Relaxed surfaces of Co4V (I4/m)

Miller indices refer to the conventional cell with roughly a = 5.6 Å, c = 3.5 Å. A slab's termination, or an adsorbate's site, needn't be the most stable one. Unless it was free, the lattice is the bulk crystal's, which may come from another functional.

A (121) slab (20 Co and 5 V atoms, net moment 25 μB), relaxed in r2SCAN:
25
Lattice="4.3562 0 0 2.1632 6.279 0 0 0 22.8038" pbc="T T F"
V 3.659 1.278 7.281
Co 1.473 2.563 7.356
Co 3.612 3.822 7.363
Co 5.817 5.006 7.374
Co 3.65 6.244 7.405
Co 2.903 0.031 9.349
Co 0.753 1.24 9.307
Co 2.907 2.483 9.347
V 5.075 3.761 9.31
Co 2.897 5.04 9.341
V 0 0 11.402
Co 2.17 1.274 11.373
Co 4.329 2.521 11.401
Co 2.19 3.758 11.403
Co 4.349 5.005 11.431
Co 3.622 1.239 13.463
V 1.444 2.518 13.494
Co 3.613 3.796 13.457
Co 5.766 5.039 13.497
Co 3.617 6.248 13.455
Co 2.87 0.035 15.398
Co 0.702 1.273 15.43
Co 2.907 2.457 15.441
Co 5.047 3.716 15.448
V 2.86 5.001 15.522

A (231) slab (64 Co and 16 V atoms, net moment 81.3 μB), relaxed in r2SCAN:
80
Lattice="4.3562 0 0 -1.5016 18.0406 0 0 0 25.9878" pbc="T T F"
V 2.802 18.028 7.359
Co 0.646 16.788 7.736
Co 1.389 7.674 7.793
Co 3.567 6.566 7.952
Co 2.839 15.598 7.968
Co 1.398 5.36 8.238
Co 0.646 14.42 8.204
Co 3.613 4.143 8.482
Co 2.862 13.205 8.478
V 1.463 2.883 8.69
V 0.701 11.931 8.691
Co 3.647 1.664 9.067
Co 2.892 10.674 9.081
Co 1.497 0.46 9.234
Co 0.714 9.473 9.276
Co 2.919 8.306 9.509
Co 2.116 17.308 9.592
Co 0.731 7.051 9.893
Co -0.05 16.059 9.867
V 2.911 5.793 10.122
V 2.121 14.808 10.127
Co 0.716 4.554 10.434
Co -0.046 13.576 10.426
Co 2.912 3.356 10.703
Co 2.154 12.348 10.67
Co 0.713 2.16 10.984
Co -0.055 11.182 10.975
Co 2.904 0.941 11.276
Co 2.148 9.945 11.256
V -0.024 8.73 11.563
V -0.765 17.747 11.568
Co 2.164 7.491 11.874
Co 1.402 16.512 11.892
Co 0.002 6.264 12.141
Co -0.754 15.28 12.144
Co 2.14 5.062 12.426
Co 1.377 14.076 12.423
Co -0.015 3.836 12.684
Co -0.781 12.854 12.673
V 2.17 2.607 13.003
V 1.405 11.62 12.985
Co 0.001 1.373 13.314
Co -0.766 10.391 13.304
Co 2.199 0.151 13.564
Co 1.435 9.165 13.562
Co 3.574 7.963 13.847
Co 2.828 16.988 13.843
Co 1.412 6.736 14.114
Co 0.672 15.755 14.096
V 3.6 5.497 14.424
V 2.839 14.52 14.42
Co 1.428 4.281 14.732
Co 0.671 13.286 14.712
Co 3.63 3.045 15.013
Co 2.863 12.067 15.004
Co 1.422 1.879 15.318
Co 0.664 10.871 15.285
Co 3.622 0.651 15.562
Co 2.859 9.673 15.554
V 0.665 8.434 15.866
V -0.047 17.46 15.861
Co 2.844 7.176 16.095
Co 2.124 16.208 16.12
Co -0.042 14.959 16.396
Co 0.657 5.921 16.478
Co 2.862 4.754 16.712
Co 2.079 13.767 16.754
Co 0.684 3.553 16.907
Co -0.071 12.562 16.921
V 2.875 2.296 17.297
V 2.112 11.344 17.298
Co 0.714 1.022 17.51
Co -0.038 10.084 17.506
Co 2.178 8.867 17.75
Co 1.428 17.848 17.784
Co 0.009 7.66 18.036
Co -0.765 16.67 18.02
Co 2.187 6.553 18.195
Co 1.428 15.479 18.252
V -0.728 14.239 18.629

A (101) slab (16 Co and 4 V atoms, net moment 21.2 μB), relaxed in r2SCAN with the first 8 atoms held:
20
Lattice="4.3562 0 0 0.7211 4.2961 0 0 0 25.9662" pbc="T T F"
Co 1.459 1.952 10.87
Co 3.662 0.865 11.487
Co 2.167 4.067 12.071
Co 4.369 2.979 12.688
V 2.193 1.856 13.279
Co 4.373 0.732 13.87
Co 2.941 3.941 14.486
Co 0.724 2.846 15.07
V 0.75 4.285 7.406
Co 2.903 3.159 7.99
Co 0.722 2.072 8.509
Co 2.851 0.972 9.003
Co 1.448 4.222 9.72
V 3.632 3.069 10.269
Co 2.926 1.768 15.686
V 0.751 0.624 16.223
Co 3.676 3.778 16.935
Co 1.472 2.723 17.496
Co 3.621 1.586 17.973
Co 1.453 0.556 18.472

A (110) slab (12 Co and 3 V atoms, net moment 15.9 μB), relaxed in r2SCAN with the first 5 atoms held:
15
Lattice="3.5447 0 0 1.7723 3.9794 0 0 0 25.6798" pbc="T T F"
Co 1.772 1.593 11.259
Co 3.545 3.161 12.034
Co 3.545 0.818 12.827
Co 1.772 2.386 13.602
V 1.772 0 14.42
Co 3.545 1.646 7.491
Co 1.772 3.248 8.067
Co 1.772 0.79 8.798
Co 3.545 2.377 9.672
V 1.772 3.971 10.452
Co 3.545 1.575 15.219
Co 1.772 3.146 16.021
Co 1.772 0.802 16.861
Co 3.545 2.368 17.491
V 1.772 3.896 18.337
